Relaxed surfaces of GeNi3 (Pm-3m)

Miller indices refer to the conventional cell with roughly a = 3.5 Å. A slab's termination, or an adsorbate's site, needn't be the most stable one. Unless it was free, the lattice is the bulk crystal's, which may come from another functional.

A (111) slab (6 Ge and 18 Ni atoms, net moment 3.2 μB), relaxed in r2SCAN:
24
Lattice="4.9959 0 0 2.498 4.3266 0 0 0 24.1779" pbc="T T F"
Ge 0 0 6.891
Ni 3.748 2.164 7.034
Ni 6.244 2.164 7.034
Ni 4.996 4.325 7.034
Ni 1.246 0.719 9.029
Ni 3.75 0.719 9.029
Ni 2.498 2.888 9.029
Ge 4.996 2.884 9.024
Ge 2.498 1.442 11.073
Ni 4.996 1.445 11.065
Ni 3.749 3.604 11.065
Ni 6.243 3.604 11.065
Ge 0 0 13.105
Ni 3.749 2.165 13.113
Ni 6.243 2.165 13.113
Ni 4.996 4.324 13.113
Ni 1.252 0.723 15.149
Ni 3.744 0.723 15.149
Ni 2.498 2.881 15.149
Ge 4.996 2.884 15.154
Ni 4.996 1.444 17.144
Ni 3.748 3.605 17.144
Ni 6.244 3.605 17.144
Ge 2.498 1.442 17.287

A (221) slab (9 Ge and 27 Ni atoms, net moment 5.1 μB), relaxed in r2SCAN with the first 16 atoms held:
36
Lattice="4.9959 0 0 2.498 7.4939 0 0 0 23.9892" pbc="T T F"
Ge 2.498 5.829 9.934
Ni 4.996 5.829 9.934
Ni 1.249 3.747 10.523
Ni 3.747 3.747 10.523
Ni 2.498 1.665 11.111
Ge 4.996 1.665 11.111
Ni 3.747 7.078 11.7
Ni 6.245 7.078 11.7
Ni 2.498 4.996 12.289
Ge 4.996 4.996 12.289
Ni 1.249 2.914 12.878
Ni 3.747 2.914 12.878
Ge 2.498 0.833 13.467
Ni 4.996 0.833 13.467
Ni 3.747 6.245 14.055
Ni 6.245 6.245 14.055
Ni 1.256 1.133 7.148
Ni 3.739 1.133 7.148
Ge 4.996 6.569 7.473
Ni 2.498 6.635 7.64
Ni 3.755 4.616 8.193
Ni 6.237 4.616 8.193
Ge 2.498 2.6 8.61
Ni 4.996 2.518 8.738
Ni 1.263 0.42 9.375
Ni 3.733 0.42 9.375
Ge 2.498 4.138 14.627
Ni 4.996 4.169 14.602
Ni 1.226 2.049 15.293
Ni 3.77 2.049 15.293
Ni 2.498 0 15.795
Ge 2.498 7.492 15.893
Ni 3.736 5.441 16.346
Ni 6.256 5.441 16.346
Ni 2.498 3.376 16.899
Ge 4.996 3.473 16.928

A (110) slab (10 Ge and 30 Ni atoms, net moment 5.7 μB), relaxed in r2SCAN:
40
Lattice="4.9959 0 0 0 7.0653 0 0 0 26.4699" pbc="T T F"
Ge 0 0 7.107
Ni 2.498 0 7.085
Ni 1.246 1.711 8.285
Ni 3.75 1.711 8.285
Ni 1.246 5.354 8.285
Ni 3.75 5.354 8.285
Ge 2.498 3.533 9.268
Ni 0 3.533 9.417
Ge 2.498 0 9.534
Ni 0 0 9.598
Ni 1.253 1.798 10.743
Ni 3.743 1.798 10.743
Ni 1.253 5.268 10.743
Ni 3.743 5.268 10.743
Ge 0 0 12.027
Ni 2.498 0 11.983
Ge 0 3.533 11.971
Ni 2.498 3.533 11.962
Ni 1.249 1.766 13.235
Ni 3.747 1.766 13.235
Ni 1.249 5.299 13.235
Ni 3.747 5.299 13.235
Ge 2.498 3.533 14.443
Ni 0 0 14.508
Ge 2.498 0 14.499
Ni 0 3.533 14.487
Ni 1.245 1.735 15.726
Ni 3.751 1.735 15.726
Ni 1.245 5.33 15.726
Ni 3.751 5.33 15.726
Ge 0 3.533 16.936
Ni 2.498 3.533 16.872
Ni 2.498 0 17.053
Ge 0 0 17.202
Ni 1.252 1.821 18.185
Ni 3.744 1.821 18.185
Ni 1.252 5.244 18.185
Ni 3.744 5.244 18.185
Ni 0 3.533 19.385
Ge 2.498 3.533 19.363

A (211) slab (16 Ge and 48 Ni atoms, net moment 7.8 μB), relaxed in r2SCAN:
64
Lattice="4.9959 0 0 0 12.2375 0 0 0 25.5176" pbc="T T F"
Ni 2.498 0.082 7.14
Ge 0 0.249 7.06
Ni 1.254 2.133 7.803
Ni 3.742 2.133 7.803
Ni 1.254 8.251 7.895
Ni 3.742 8.251 7.895
Ge 2.498 10.23 8.32
Ni 0 10.361 8.255
Ge 2.498 4.162 8.358
Ni 0 4.101 8.498
Ni 1.262 6.105 9.117
Ni 3.734 6.105 9.117
Ni 1.255 0.039 9.19
Ni 3.741 0.039 9.19
Ge 0 2.07 9.909
Ni 2.498 2.08 9.913
Ge 0 8.13 9.893
Ni 2.498 8.127 9.926
Ni 1.244 10.185 10.51
Ni 3.752 10.185 10.51
Ni 1.255 4.101 10.629
Ni 3.741 4.101 10.629
Ni 0 6.125 11.302
Ge 2.498 6.103 11.31
Ni 0 12.231 11.316
Ge 2.498 12.234 11.328
Ni 1.246 2.045 12.047
Ni 3.75 2.045 12.047
Ni 1.246 8.16 12.047
Ni 3.75 8.16 12.047
Ge 0 10.199 12.723
Ni 2.498 10.204 12.707
Ge 0 4.078 12.794
Ni 2.498 4.073 12.811
Ni 1.246 6.117 13.471
Ni 3.75 6.117 13.471
Ni 1.246 12.232 13.471
Ni 3.75 12.232 13.471
Ni 0 2.046 14.201
Ge 2.498 2.043 14.189
Ni 0 8.152 14.215
Ge 2.498 8.174 14.208
Ni 1.255 10.176 14.889
Ni 3.741 10.176 14.889
Ni 1.244 4.092 15.007
Ni 3.752 4.092 15.007
Ge 0 6.147 15.625
Ni 2.498 6.151 15.592
Ge 0 12.207 15.609
Ni 2.498 12.197 15.605
Ni 1.255 2 16.327
Ni 3.741 2 16.327
Ni 1.262 8.172 16.4
Ni 3.734 8.172 16.4
Ni 0 10.176 17.02
Ge 2.498 4.048 17.198
Ge 2.498 10.115 17.16
Ni 0 3.916 17.263
Ni 1.254 6.026 17.623
Ni 3.742 6.026 17.623
Ni 1.254 12.144 17.714
Ni 3.742 12.144 17.714
Ni 2.498 1.957 18.378
Ge 0 1.791 18.458
